Relaxed structures: amorphous SiO2/HfO2 with an oxide layer of 50% Pr and 50% Sr

Each slab has the added oxide between SiO2 below and HfO2 above. Learned potentials melted, quenched and relaxed it. DFT then relaxed only its middle, for up to 12 steps.

A slab (Hf24O106Pr4Si24Sr4), relaxed in r2SCAN:
162
Lattice="10.5 0 0 0 10.5 0 0 0 29" pbc="T T F"
O 5.556 5.339 5.157
O 2.915 6.08 5.183
O 3.831 10.454 5.196
O 4.749 7.971 5.277
O 6.627 9.704 5.3
O 1.243 9.675 5.431
O 7.293 3.114 5.709
Si 4.431 6.442 5.662
O 9.223 9.119 5.699
Si 5.069 9.499 5.736
O 1.045 4.351 5.817
O 0.517 7.113 5.816
Si 2.395 0.167 5.994
O 1.891 1.73 6.049
O 9.864 2.401 6.12
Si 1.555 5.878 6.073
Si 6.113 4.17 6.155
Si 0.204 8.68 6.207
Si 7.862 9.688 6.377
Si 0.844 2.901 6.553
O 4.822 3.277 6.627
Si 8.362 2.306 6.686
O 8.015 0.734 6.865
O 4.457 6.346 7.276
O 5.171 9.845 7.335
O 6.718 4.893 7.494
O 2.683 10.059 7.481
O 7.599 8.615 7.592
O 1.917 5.953 7.654
O 0.293 8.938 7.814
Si 4.509 2.993 8.207
O 8.348 3.036 8.157
O 0.941 3.118 8.167
Si 3.371 5.82 8.339
Si 4.021 10.445 8.316
O 3.85 1.557 8.406
Si 7.117 3.914 8.737
O 3.652 4.265 8.756
O 8.239 6.588 9
O 5.879 2.94 9.063
Si 7.988 8.171 9.111
Si 0.361 9.047 9.42
Si 0.295 3.353 9.613
O 10.164 4.846 9.571
O 3.493 6.648 9.72
O 9.383 8.591 9.811
O 4.039 9.928 9.797
O 0.394 0.047 10.014
O 9.652 2.263 10.035
Si 8.833 5.575 10.101
O 7.575 4.531 10.154
O 1.52 8.236 10.19
O 6.952 8.642 10.263
O 1.445 3.188 10.759
Si 9.808 0.906 10.877
Si 2.759 7.463 10.91
O 8.422 0.186 11.283
Si 4.224 10.014 11.413
O 9.074 6.216 11.555
Si 7.188 9.615 11.605
O 3.837 8.41 11.686
O 5.778 10.448 11.669
O 2.222 6.437 12.046
O 0.146 1.372 12.222
O 3.325 0.432 12.313
Si 0.837 2.914 12.261
O 10.051 3.882 12.307
Si 9.454 5.269 12.863
O 7.311 8.814 12.972
Sr 6.362 6.492 13.106
O 1.823 3.013 13.484
O 8.127 5.016 13.646
Si 1.678 6.638 13.585
O 0.168 5.941 13.726
Pr 1.416 10.43 13.721
O 1.426 8.168 13.926
Sr 4.209 2.503 14.114
O 5.352 4.598 14.643
O 2.522 5.842 14.712
O 4.996 7.385 14.918
O 2.752 0.944 15.176
O 9.634 2.661 15.31
O 10.261 10.199 15.284
Pr 6.64 8.919 15.443
O 7.898 7.209 15.598
Pr 1.075 3.919 15.736
Hf 4.324 5.785 15.838
Sr 10.132 7.816 15.818
Sr 7.871 4.58 15.941
Hf 9.528 1.114 16.45
O 7.559 0.518 16.459
O 3.365 3.902 16.471
O 4.879 1.746 16.782
O 10.194 5.452 16.763
O 4.598 9.799 16.943
Hf 3.044 0.825 17.068
O 1.056 1.738 17.265
O 5.798 5.051 17.414
O 3.73 6.647 17.779
Hf 6.163 0.523 17.997
Hf 4.611 3.359 17.995
O 2.31 9.692 18.041
O 9.222 2.397 18.085
O 6.619 8.975 18.122
O 9.765 9.358 18.066
O 6.334 2.469 18.666
Hf 4.175 8.755 18.651
O 3.071 2.174 18.765
O 1.756 4.567 18.943
Pr 9.818 5.623 18.96
O 7.856 7.006 19.086
Hf 1.097 2.462 19.196
Hf 6.337 5.794 19.281
Hf 8.249 8.988 19.317
Hf 0.919 9.273 19.397
O 7.739 0.443 19.524
O 4.778 10.474 19.534
O 7.742 4.451 19.559
Hf 3.025 5.945 19.554
Hf 8.133 2.486 19.689
O 2.409 7.848 19.679
O 4.641 4.481 19.788
O 0.272 0.634 19.919
O 4.983 7.295 19.934
O 10.126 3.627 20.041
O 10.17 7.755 19.969
O 1.169 2.284 21.55
O 6.419 2.284 21.548
O 6.421 5.786 21.55
O 1.171 5.785 21.552
O 1.174 9.279 21.555
O 6.421 9.282 21.551
O 3.893 2.292 21.744
O 9.142 2.283 21.742
O 3.892 5.795 21.746
O 9.143 5.787 21.746
O 3.893 9.29 21.745
O 9.145 9.284 21.745
Hf 5.008 0.54 22.031
Hf 10.259 0.535 22.033
Hf 5.008 4.043 22.032
Hf 10.258 4.036 22.032
Hf 5.01 7.541 22.034
Hf 10.262 7.536 22.037
Hf 2.422 2.291 23.134
Hf 7.67 2.284 23.132
Hf 2.422 5.791 23.138
Hf 7.673 5.785 23.135
Hf 2.425 9.289 23.139
Hf 7.674 9.284 23.135
O 1.127 0.54 23.507
O 6.375 0.538 23.506
O 1.127 4.041 23.508
O 6.376 4.039 23.506
O 1.131 7.535 23.513
O 6.381 7.536 23.508
O 3.569 0.542 23.556
O 8.818 0.534 23.557
O 3.569 4.042 23.558
O 8.818 4.033 23.556
O 3.574 7.543 23.565
O 8.823 7.536 23.563

A slab (Hf24O106Pr4Si24Sr4), relaxed in r2SCAN:
162
Lattice="10.5 0 0 0 10.5 0 0 0 29" pbc="T T F"
O 7.792 6.409 5.241
O 5.131 6.697 5.349
O 9.318 0.576 5.354
O 4.4 3.028 5.431
O 6.5 4.325 5.394
O 0.735 9.336 5.378
O 9.634 3.344 5.525
O 1.735 3.892 5.616
O 2.828 7.731 5.638
O 7.236 1.981 5.68
O 10.344 5.91 5.732
Si 6.416 5.857 5.816
Si 8.843 1.992 6.015
Si 5.953 2.95 5.996
O 9.013 8.357 5.994
Si 0.259 4.372 6.135
Si 9.833 9.723 6.091
Si 9.035 6.769 6.196
Si 2.049 9.017 6.236
Si 3.193 3.701 6.344
O 2.794 10.474 6.343
Si 3.943 6.858 6.451
O 3.531 5.275 6.825
O 6.294 5.914 7.445
O 3.059 2.506 7.466
O 9.304 1.963 7.584
O 5.747 2.725 7.585
Si 2.815 0.906 7.696
O 4.352 7.884 7.688
O 1.593 8.544 7.718
O 9.842 10.011 7.691
O 0.318 4.396 7.763
O 8.743 6.346 7.769
Si 10.226 0.905 8.418
O 1.346 0.961 8.387
Si 7.461 5.685 8.547
O 3.918 0.04 8.581
O 7.516 4.09 8.864
Si 4.218 8.944 8.9
Si 6.442 2.885 9.082
Si 0.613 5.044 9.24
O 0.875 6.654 9.275
Si 1.382 8.178 9.277
O 7.298 1.596 9.676
O 5.642 8.861 9.654
O 1.965 4.404 9.839
O 9.946 1.242 9.928
O 6.886 6.418 9.867
O 2.923 8.475 9.853
O 8.3 8.482 10.08
O 5.375 3.196 10.248
O 0.354 9.113 10.157
O 9.876 4.725 10.273
Si 6.793 7.953 10.423
Si 8.556 1.423 10.693
O 2.444 1.877 10.657
Si 2.221 3.353 11.064
Si 9.435 9.097 11.053
O 8.58 0.007 11.52
O 8.755 2.685 11.66
Sr 2.927 10.482 11.724
Si 9.768 3.993 11.751
Si 4.993 3.002 11.862
O 6.394 7.982 11.95
O 0.859 3.557 12.031
O 3.535 3.89 11.962
O 4.838 1.497 12.374
O 9.806 8.389 12.419
O 6.005 3.757 12.857
Sr 5.271 6.041 12.855
O 9.264 4.736 13.05
O 2.444 8.246 12.974
Sr 6.543 10.107 13.189
O 0.799 0.218 13.677
O 4.206 10.004 13.819
Hf 0.625 8.77 13.9
Si 3.446 8.634 14.244
Sr 1.087 4.658 14.273
O 4.435 7.422 14.652
Pr 7.693 3.793 14.8
O 0.702 6.857 14.864
O 6.446 5.654 14.953
O 6.632 1.391 15.134
Pr 4.28 1.626 15.08
O 6.719 8.914 15.289
O 2.302 9.054 15.33
O 2.481 3.106 15.532
Pr 0.239 1.383 15.647
O 9.902 3.521 15.564
O 9.82 8.806 15.58
Hf 6.099 7.193 16.105
Si 10.237 7.266 16.087
O 9.207 6.109 16.509
Hf 6.763 10.427 16.603
O 4.7 0.068 16.772
O 8.701 0.634 16.924
O 4.577 7.719 17.315
O 4.382 2.576 17.357
O 0.571 7.825 17.435
O 0.901 0.071 17.474
O 8.046 3.276 17.498
O 0.838 2.667 17.594
Hf 2.725 3.735 17.597
O 7.862 8.595 17.629
Pr 2.876 9.239 17.577
Hf 9.807 4.189 17.676
O 1.22 5.226 17.792
O 6.522 6.144 17.915
Hf 9.661 9.566 17.911
O 3.876 5.133 18.327
O 6.499 0.529 18.584
Hf 4.714 1.514 18.982
Hf 8.008 1.911 19.001
Hf 4.661 6.722 19.029
Hf 7.906 7.075 19.004
O 9.493 5.674 19.108
Hf 0.796 6.674 19.124
O 2.923 0.429 19.16
Hf 1.058 1.404 19.154
O 9.654 0.439 19.35
O 2.706 7.669 19.407
O 2.637 2.909 19.489
O 9.772 2.995 19.523
O 9.774 8.185 19.537
O 6.23 2.807 19.622
O 6.223 7.977 19.675
O 0.984 1.675 21.204
O 4.481 1.677 21.204
O 7.982 1.677 21.206
O 0.984 6.927 21.196
O 4.484 6.928 21.196
O 7.985 6.928 21.198
O 0.984 4.202 21.394
O 4.481 4.202 21.392
O 7.982 4.204 21.394
O 0.983 9.454 21.394
O 4.489 9.455 21.393
O 7.987 9.457 21.39
Hf 2.732 3.085 21.686
Hf 6.231 3.088 21.684
Hf 9.732 3.087 21.685
Hf 2.736 8.339 21.677
Hf 6.237 8.339 21.677
Hf 9.734 8.339 21.68
Hf 0.984 0.422 22.788
Hf 4.486 0.423 22.787
Hf 7.985 0.423 22.788
Hf 0.985 5.675 22.782
Hf 4.483 5.675 22.78
Hf 7.984 5.676 22.782
O 2.732 6.968 23.149
O 2.731 1.716 23.162
O 6.229 1.72 23.16
O 9.736 1.718 23.16
O 2.734 4.526 23.211
O 6.231 4.53 23.206
O 9.732 4.528 23.209
O 6.234 6.971 23.151
O 9.736 6.969 23.154
O 2.736 9.773 23.207
O 6.239 9.776 23.209
O 9.732 9.774 23.212

A slab (Hf24O106Pr4Si24Sr4), relaxed in r2SCAN:
162
Lattice="10.5 0 0 0 10.5 0 0 0 29" pbc="T T F"
O 3.676 7.601 5.105
O 3.082 10.198 5.239
O 5.307 5.463 5.321
O 2.122 2.226 5.402
O 2.661 4.949 5.396
O 0.123 4.007 5.597
O 5.762 9.239 5.612
Si 3.829 6.07 5.702
O 0.396 0.261 5.83
O 7.292 7.121 5.846
Si 4.127 9.036 5.784
O 7.866 4.524 5.854
O 8.358 9.813 5.909
Si 1.979 0.696 5.978
O 8.884 2.026 5.955
Si 1.704 3.715 5.959
Si 6.698 5.622 6.201
Si 9.169 3.607 6.279
Si 7.172 8.71 6.278
Si 9.377 0.523 6.407
O 3.804 6.419 7.285
O 4.008 9.13 7.401
O 2.336 0.606 7.573
O 1.901 3.538 7.561
O 6.119 5.39 7.753
O 9.402 3.874 7.864
O 7.287 8.563 7.912
O 9.405 0.626 8.034
O 8.967 6.445 8.148
Si 3.455 10.267 8.396
Si 4.685 5.792 8.476
Si 9.754 5.168 8.769
O 0.86 5.498 8.822
Si 8.414 7.812 8.823
O 4.608 0.813 8.919
Si 2.03 4.376 8.93
O 3.616 4.739 9.141
O 9.6 8.831 9.178
Si 9.204 10.402 9.471
O 5.062 6.744 9.689
O 3.053 10.071 10.048
O 7.651 10.427 9.952
O 1.587 3.501 10.203
O 7.66 7.323 10.18
O 9.254 4.92 10.28
Si 4.208 0.764 10.482
O 10.143 0.323 10.707
Si 6.146 7.33 10.718
O 8.776 2.347 10.819
O 5.706 8.864 10.892
O 3.55 2.073 11.092
Si 6.683 10.117 11.197
O 2.037 7.492 11.348
O 5.563 0.776 11.381
Si 8.846 3.866 11.43
Si 2.165 2.791 11.53
Si 9.982 1.707 11.815
O 1.149 1.624 11.97
O 7.454 4.338 12.085
O 5.986 6.537 12.108
Pr 1.389 9.322 12.053
O 10.017 3.43 12.485
Sr 3.2 6.046 12.59
O 7.438 9.844 12.567
O 2.595 3.706 12.747
Si 6.587 5.305 13.068
O 9.426 0.966 13.162
O 3.591 0.101 13.35
O 9.844 8.83 13.258
Si 8.78 10 13.473
O 5.236 4.603 13.6
Pr 4.614 2.294 13.847
O 7.379 5.867 14.319
O 2.328 8.518 14.319
O 1.62 5.982 14.565
Sr 1.14 3.579 14.695
Si 2.971 10.034 14.733
O 8.329 9.972 15.027
O 1.677 0.43 15.066
O 6.285 1.54 15.147
Sr 8.831 7.399 15.332
Si 1.899 7.305 15.404
O 3.489 3.042 15.719
Sr 5.394 6.046 15.91
O 4.098 9.826 15.916
O 6.682 8.275 16.247
Hf 6.362 10.347 16.187
Pr 10.302 0.25 16.314
O 10.144 2.479 16.285
O 3.258 7.224 16.298
O 0.62 7.787 16.326
O 7.858 0.561 17.38
Pr 7.192 2.808 17.509
O 5.161 1.561 17.642
Hf 3.643 2.926 17.667
O 5.3 4.334 17.705
O 8.272 6.518 17.652
O 1.949 1.78 17.85
O 1.859 4.376 17.785
Hf 3.722 8.557 17.828
O 1.848 9.644 17.838
O 9.041 4.066 18.013
O 5.534 9.608 18.039
Hf 0.288 3.062 18.093
O 9.13 9.049 18.052
O 5.144 7.061 18.29
Hf 7.082 8.027 18.32
Hf 0.458 8.171 18.43
O 2.369 7.256 18.821
O 10.328 1.283 18.991
Hf 8.664 0.173 19.409
Hf 1.962 0.442 19.44
Hf 8.745 5.479 19.388
Hf 5.32 0.559 19.497
Hf 5.506 5.406 19.478
Hf 1.835 5.459 19.497
O -0.001 6.557 19.467
O 7.139 1.496 19.607
O 3.633 1.659 19.696
O 7.08 4.177 19.846
O 3.622 9.565 19.784
O 3.654 4.529 19.877
O 7.121 6.696 19.867
O 7.165 9.373 19.944
O 0.259 4.089 19.951
O 0.298 9.473 19.98
O 1.894 0.128 21.581
O 5.394 0.131 21.576
O 8.885 0.13 21.578
O 1.896 5.38 21.586
O 5.398 5.383 21.588
O 8.887 5.381 21.59
O 1.898 2.851 21.775
O 5.395 2.854 21.78
O 8.893 2.855 21.777
O 1.897 8.101 21.777
O 5.4 8.101 21.78
O 8.896 8.101 21.777
Hf 0.146 3.968 22.067
Hf 3.647 3.967 22.068
Hf 7.144 3.971 22.071
Hf 0.145 9.216 22.063
Hf 3.649 9.215 22.061
Hf 7.146 9.217 22.061
Hf 1.896 1.379 23.165
Hf 5.394 1.377 23.164
Hf 8.892 1.38 23.163
Hf 1.897 6.631 23.169
Hf 5.398 6.63 23.174
Hf 8.895 6.631 23.173
O 0.139 0.083 23.534
O 3.648 0.081 23.534
O 7.141 0.084 23.535
O 0.147 5.334 23.541
O 3.646 5.333 23.543
O 0.147 2.524 23.587
O 3.643 2.523 23.594
O 7.144 2.526 23.594
O 7.143 5.334 23.552
O 0.147 7.777 23.592
O 3.647 7.775 23.592
O 7.149 7.779 23.596

A slab (Hf24O106Pr4Si24Sr4), relaxed in r2SCAN:
162
Lattice="10.5 0 0 0 10.5 0 0 0 29" pbc="T T F"
O 2.317 4.683 5.056
O 4.77 3.497 5.249
O 10.159 4.002 5.218
O 4.715 6.122 5.327
O 7.372 3.883 5.608
Si 3.841 4.795 5.649
O 1.594 2.268 5.83
Si 1.159 3.825 5.845
O 6.919 7.622 5.86
O 6.469 1.469 6.082
Si 6.066 3.047 6.133
O 2.811 0.039 6.202
Si 8.874 3.632 6.17
O 8.157 9.908 6.203
Si 5.41 7.195 6.337
O 4.389 8.449 6.405
O 8.982 2.022 6.463
O 9.612 7.793 6.617
Si 8.081 8.376 6.744
Si 7.846 0.887 6.759
Si 2.26 1.358 6.979
Si 3.17 9.232 7.096
O 3.602 4.779 7.248
O 1.856 8.238 7.262
O 1.033 4.197 7.431
O 8.996 4.578 7.493
O 5.712 3.369 7.704
Si 0.318 7.854 7.738
O 3.384 2.216 7.791
O 5.585 6.609 7.852
O 1.217 0.791 8.081
Si 4.162 3.597 8.19
O 7.768 0.681 8.345
Si 10.361 4.846 8.345
O 7.567 8.204 8.304
O 0.245 6.421 8.511
O 3.718 9.927 8.472
O 10.392 9.069 8.714
Si 6.349 7.442 9.03
Si 0.491 0.002 9.285
O 5.648 0.748 9.723
O 10.189 4.023 9.703
Si 7.24 1.018 9.827
O 10.037 1.207 9.806
O 3.939 3.909 9.754
O 5.45 8.544 9.756
Si 4.662 9.952 9.811
O 6.908 6.465 10.149
O 7.885 2.492 10.181
Si 9.511 2.617 10.417
O 1.303 9.935 10.567
O 7.791 0.057 11.018
O 3.958 9.968 11.251
Si 4.291 3.781 11.361
Si 6.837 5.631 11.527
O 5.422 4.915 11.64
O 8.218 4.882 11.624
O 10.092 2.926 11.848
Pr 10.347 5.408 11.814
O 4.749 2.404 11.919
Si 0.912 9.445 12.079
O 2.986 4.377 12.247
O 0.728 7.864 12.343
Si 8.482 10.153 12.422
O 8.297 8.554 12.498
O 10.105 10.355 12.481
Si 3.668 9.628 12.816
O 6.759 6.589 12.886
O 3.656 8.045 13.125
O 2.062 10.077 13.078
Si 8.03 7.389 13.573
O 7.975 0.461 13.707
O 0.889 4.596 13.736
Sr 5.963 1.939 13.841
Si 2.48 4.317 13.795
O 9.311 6.441 13.755
O 4.484 10.461 13.914
Sr 9.86 2.365 14.078
Pr 5.064 7.129 14.609
O 2.944 3.058 14.707
O 7.844 3.259 14.734
Pr 0.948 6.958 14.748
O 3.013 5.534 14.836
O 7.437 7.906 14.966
Sr 2.666 0.608 15.444
O 5.502 5 15.711
Sr 8.783 9.916 15.856
O 0.543 8.816 16.01
O 0.072 1.284 16.127
Pr 7.897 4.821 16.16
Hf 3.935 4.142 16.343
O 10.204 5.769 16.343
O 4.735 8.419 16.41
O 4.615 2.256 16.589
O 7.136 0.033 17.706
O 9.615 3.542 17.741
O 1.916 6.89 17.718
O 7.267 7.107 17.732
O 1.935 0.137 17.843
O 1.69 3.434 17.786
O 6.946 3.256 17.877
Hf 5.868 8.587 17.93
Hf 0.807 8.73 17.948
Hf 0.307 1.786 17.973
Hf 5.767 1.626 18.128
Hf 0.341 5.298 18.098
O 3.856 4.868 18.312
O 9.846 10.113 18.318
O 4.765 10.263 18.574
O 10.019 7.376 18.692
O 4.804 7.566 19.219
Hf 3.081 6.808 19.349
O 4.226 2.026 19.402
Hf 8.247 3.496 19.403
Hf 8.268 0.075 19.465
Hf 3.077 0.169 19.467
O 9.429 1.777 19.533
Hf 2.874 3.487 19.451
Hf 8.184 6.819 19.46
O 9.463 5.158 19.566
O 2.103 8.725 19.752
O 6.932 1.642 19.933
O 1.705 1.755 19.902
O 1.786 5.219 19.944
O 7.326 8.751 19.895
O 7.021 5.186 19.987
O 2.966 3.467 21.585
O 8.217 3.465 21.589
O 2.962 6.975 21.583
O 8.214 6.964 21.587
O 2.968 10.466 21.581
O 8.22 10.459 21.589
O 0.441 3.468 21.777
O 5.694 3.466 21.783
O 0.438 6.968 21.777
O 5.689 6.966 21.78
O 0.443 10.467 21.776
O 5.694 10.466 21.782
Hf 1.559 1.717 22.066
Hf 6.809 1.715 22.075
Hf 1.555 5.219 22.068
Hf 6.806 5.218 22.073
Hf 1.558 8.717 22.065
Hf 6.807 8.716 22.073
Hf 4.222 3.465 23.169
Hf 9.474 3.465 23.17
Hf 4.219 6.967 23.168
Hf 9.472 6.966 23.169
Hf 4.222 10.464 23.167
Hf 9.476 10.463 23.169
O 2.93 1.718 23.538
O 8.183 1.717 23.544
O 2.926 5.221 23.539
O 8.18 5.218 23.543
O 2.929 8.722 23.539
O 8.18 8.715 23.546
O 0.123 1.714 23.59
O 5.37 1.715 23.595
O 0.12 5.216 23.592
O 5.367 5.216 23.596
O 0.122 8.716 23.592
O 5.37 8.714 23.595

A slab (Hf24O106Pr4Si24Sr4), relaxed in r2SCAN:
162
Lattice="10.5 0 0 0 10.5 0 0 0 29" pbc="T T F"
O 1.498 8.148 5.022
O 9.318 9.075 5.124
O 4.139 8.991 5.152
O 3.448 6.298 5.442
O 6.758 9.815 5.392
Si 2.994 7.885 5.625
Si 0.307 8.926 5.814
O 0.81 10.486 5.917
Si 5.265 9.789 6.078
Si 8.231 9.89 6.05
O 5.073 0.924 6.253
O 8.931 0.849 6.442
O 4.364 3.748 6.483
O 0.397 2.699 6.695
Si 3.603 5.219 6.703
Si 0.012 1.104 6.805
Si 4.455 2.186 7.09
O 2.082 4.79 7.134
O 2.825 8.132 7.233
O 10.45 8.149 7.232
O 2.952 1.601 7.288
O 5.263 8.869 7.456
O 8.076 9.159 7.483
Si 1.056 3.74 7.803
O 4.382 6.175 7.811
O 8.307 6.559 7.903
Si 4.171 7.804 8.092
Si 9.045 8.014 8.061
O 0.596 0.721 8.303
O 5.297 2.321 8.489
Si 2.056 1.378 8.621
O 6.665 4.502 8.604
O 10.365 4.466 8.61
O 1.819 2.939 9.007
Si 7.596 5.722 9.133
Si 5.724 3.574 9.553
O 9.046 8.319 9.638
O 4.355 8.048 9.677
O 2.821 0.62 9.802
O 6.488 6.558 9.959
Si 10.326 5.075 10.124
O 0.827 6.321 10.127
O 4.561 4.401 10.322
O 8.702 5.312 10.254
Sr 5.758 0.524 10.644
O 6.592 2.846 10.733
O 8.263 0.108 10.84
Si 5.537 7.556 10.759
Si 8.341 9.026 10.918
O 6.671 8.71 11.124
O 0.429 4.033 11.204
Pr 2.519 5.383 11.297
Si 2.882 0.91 11.469
Sr 9.602 1.898 11.634
O 3.951 2.105 11.675
O 4.679 7.098 12.03
O 3.679 10.078 11.962
O 1.421 1.175 12.073
O 9.214 8.342 12.114
O 1.399 7.417 12.541
Pr 5.434 3.605 12.657
Si 10.315 7.4 12.841
O 9.761 5.88 12.978
O 3.442 4.989 13.489
Pr 3.286 8.487 13.475
O 7.282 5.015 13.787
O 9.581 0.385 13.876
O 5.888 1.553 13.944
O 9.38 3.329 13.88
Si 8.901 4.86 13.95
Sr 1.07 2.156 14.247
O 10.197 8.011 14.4
O 3.627 2.736 14.569
Si 10.098 9.661 14.777
Si 4.687 1.533 15.042
Si 3.462 4.348 14.979
O 1.18 9.998 15.07
O 3.75 0.221 15.206
O 9.21 5.563 15.439
O 2.192 7.229 15.418
O 4.71 7.654 15.383
Sr 7.86 1.28 15.594
Pr 6.676 6.423 15.684
O 2.025 4.515 15.769
O 4.877 4.623 15.767
O 9.063 9.564 16.007
Hf 0.44 6.437 16.053
O 5.443 2.018 16.417
Si 3.478 7.397 16.401
O 1.833 2.008 16.631
Hf 2.194 0.077 16.719
O 3.173 8.729 17.287
O 3.607 6.187 17.441
O 0.091 7.728 17.48
O 6.713 5.288 17.638
O 7.418 7.72 17.621
Hf 5.613 3.592 17.677
O 0.542 5.343 17.737
O 7.526 0.028 17.781
Hf 1.67 3.627 17.818
O 0.404 10.425 17.849
O 7.618 2.865 17.87
Hf 8.94 9.013 18.004
O 3.673 0.435 18.138
O 10.233 2.869 18.108
O 3.67 3.642 18.391
Si 8.845 3.339 18.835
Hf 7.1 6.483 19.243
Hf 3.719 9.04 19.249
O 5.595 2.291 19.343
Hf 7.115 0.95 19.407
Hf 0.168 1.049 19.439
Hf 3.737 5.84 19.399
Hf 0.449 6.6 19.363
O 5.109 7.479 19.372
O 1.785 2.299 19.485
O 9.043 7.382 19.535
O 2.286 7.494 19.545
Hf 3.688 1.671 19.616
O 8.772 4.764 19.617
O 1.87 4.966 19.843
O 9.033 10.119 19.846
O 8.836 2.127 19.934
O 5.529 4.96 19.862
O 5.383 10.204 19.94
O 2.118 10.206 19.984
O 0.221 0.865 21.531
O 3.706 0.857 21.525
O 7.226 0.859 21.53
O 0.223 6.114 21.526
O 3.723 6.11 21.529
O 7.205 6.113 21.53
O 0.217 3.591 21.728
O 3.716 3.581 21.712
O 7.211 3.587 21.718
O 0.221 8.837 21.718
O 3.72 8.833 21.72
O 7.223 8.837 21.728
Hf 1.969 4.704 22.009
Hf 5.462 4.707 22.013
Hf 8.964 4.702 22.011
Hf 5.469 9.948 22.009
Hf 1.97 9.955 22.011
Hf 8.973 9.956 22.017
Hf 0.218 2.118 23.114
Hf 3.713 2.117 23.106
Hf 7.214 2.12 23.109
Hf 0.221 7.37 23.108
Hf 3.719 7.367 23.113
Hf 7.218 7.366 23.114
O 1.965 0.826 23.486
O 5.464 0.826 23.473
O 8.971 0.828 23.488
O 1.971 3.269 23.537
O 5.461 3.267 23.537
O 8.96 3.268 23.536
O 1.971 6.077 23.48
O 5.464 6.075 23.491
O 8.966 6.077 23.477
O 1.969 8.519 23.538
O 5.468 8.517 23.54
O 8.974 8.517 23.54

A slab (Hf24O106Pr4Si24Sr4), relaxed in r2SCAN:
162
Lattice="10.5 0 0 0 10.5 0 0 0 29" pbc="T T F"
O 9.98 6.447 5.077
O 8.835 9.25 5.097
O 1.002 4.284 5.423
O 8.344 1.584 5.504
Si 9.176 7.733 5.715
O 3.7 4.014 5.84
O 8.813 4.104 5.818
O 4.013 0.08 5.878
O 2.123 1.965 5.943
Si 10.143 5.045 5.917
O 7.734 7.048 5.907
O 5.351 8.254 5.871
Si 8.335 0.041 6.026
O 6.27 3.27 6.088
Si 2.203 3.553 6.248
Si 7.845 2.907 6.339
O 1.362 9.98 6.302
O 6.756 10.362 6.365
Si 2.582 0.539 6.531
O 5.545 5.747 6.458
Si 5.262 9.753 6.494
Si 6.294 7.138 6.588
Si 5.084 4.227 6.657
O 10.095 8.07 7.012
O 9.394 0.018 7.281
Si 0.196 9.522 7.367
O 10.331 5.324 7.519
O 1.98 3.914 7.837
O 7.871 2.614 7.954
O 2.798 0.661 8.13
O 6.611 7.559 8.136
O 4.989 9.603 8.081
O 4.756 4.007 8.226
Si 0.583 4.335 8.566
O 10.26 2.956 8.739
O 0.914 9.46 8.816
Si 5.957 8.754 9.073
Si 8.86 2.413 9.216
Si 2.15 10.356 9.421
O 7.347 5.751 9.695
O 6.824 9.95 9.699
O 8.939 0.908 9.76
Si 4.67 3.791 9.85
O 0.749 5.15 9.9
Sr 9.385 6.719 10.157
O 3.095 9.271 10.2
O 5.935 2.817 10.293
O 5.449 7.795 10.264
O 4.835 5.281 10.506
Si 6.115 6.295 10.504
O 1.544 0.831 10.587
O 8.499 3.291 10.566
Si 7.971 0 10.704
O 3.499 3.113 10.711
Si 7.166 2.823 11.322
O 8.719 9.226 11.273
O 7.29 1.213 11.738
Sr 1.715 4.292 11.819
Si 3.39 9.099 11.815
O 6.675 6.42 12.042
Si 1.392 0.628 12.211
O 4.475 10.16 12.27
O 10.137 5.908 12.398
O 3.651 7.578 12.377
O 1.907 9.551 12.487
O 6.695 3.764 12.597
O 10.432 0.744 12.876
Pr 4.597 1.778 12.858
O 2.304 1.682 13.024
Si 6.64 5.343 13.224
Sr 9.933 8.804 13.185
O 2.726 5.67 13.85
Si 3.938 6.774 13.764
O 5.217 5.719 13.965
Hf 9.8 5.382 14.181
O 7.799 5.673 14.252
O 0.985 3.971 14.376
O 9.097 3.505 14.851
O 8.001 9.163 14.945
O 5.308 0.831 15.046
O 3.517 3.351 14.996
Si 2.381 4.526 15.018
O 10.228 7.09 14.992
O 4.071 7.725 15.04
Pr 0.09 1.645 15.057
O 6.428 3.435 15.398
O 0.279 9.841 15.593
Si 7.918 3.132 15.885
O 8.287 1.478 15.953
Hf 6.788 10.295 16.042
Sr 2.656 9.37 16.248
Hf 9.425 8.416 16.263
Hf 4.875 2.483 16.369
O 2.054 5.257 16.412
Pr 5.551 6.555 16.639
O 8.054 6.766 16.978
O 3.43 1.365 17.256
O 6.031 8.836 17.282
O 8.181 3.673 17.41
O 6.355 1.347 17.51
O 4.64 4.168 17.464
O 8.451 9.82 17.52
O 0.367 7.87 17.646
O 3.413 7.392 17.751
O 10.33 1.794 17.883
Hf 1.659 6.241 18.162
Hf 8.294 1.478 18.259
Hf 8.287 5.742 18.564
O 10.363 5.107 18.656
O 2.323 9.986 18.848
O 6.355 5.462 18.854
Hf 3.544 1.114 19.185
O 2.705 4.934 19.212
Hf 0.202 3.208 19.31
Hf 6.899 9.093 19.311
Pr 0.008 9.477 19.293
Hf 4.617 4.428 19.407
Hf 3.618 8.492 19.448
O 4.944 10.145 19.452
O 8.25 0.066 19.749
O 8.457 7.568 19.656
O 4.947 2.511 19.78
O 1.84 2.155 19.88
O 8.883 2.651 19.852
O 1.804 7.555 19.896
O 5.391 7.653 19.909
O 0.021 3.645 21.521
O 3.52 3.643 21.524
O 7.025 3.648 21.526
O 0.026 8.894 21.533
O 3.535 8.897 21.532
O 7.031 8.899 21.537
O 0.026 1.12 21.715
O 3.526 1.121 21.722
O 7.027 1.125 21.728
O 0.026 6.373 21.72
O 3.526 6.374 21.719
O 7.026 6.375 21.726
Hf 1.775 2.239 22.006
Hf 5.275 2.239 22.012
Hf 8.778 2.24 22.009
Hf 1.777 7.49 22.014
Hf 5.278 7.491 22.018
Hf 8.778 7.493 22.019
Hf 0.024 4.903 23.104
Hf 3.523 4.904 23.105
Hf 7.025 4.904 23.11
Hf 0.028 10.157 23.111
Hf 3.528 10.155 23.113
Hf 7.028 10.157 23.117
O 1.774 0.807 23.537
O 5.274 0.807 23.542
O 8.781 0.808 23.539
O 1.773 3.614 23.474
O 5.274 3.614 23.48
O 8.775 3.615 23.478
O 1.775 6.053 23.535
O 5.272 6.053 23.541
O 8.777 6.054 23.539
O 1.78 8.865 23.483
O 5.278 8.867 23.488
O 8.778 8.866 23.491
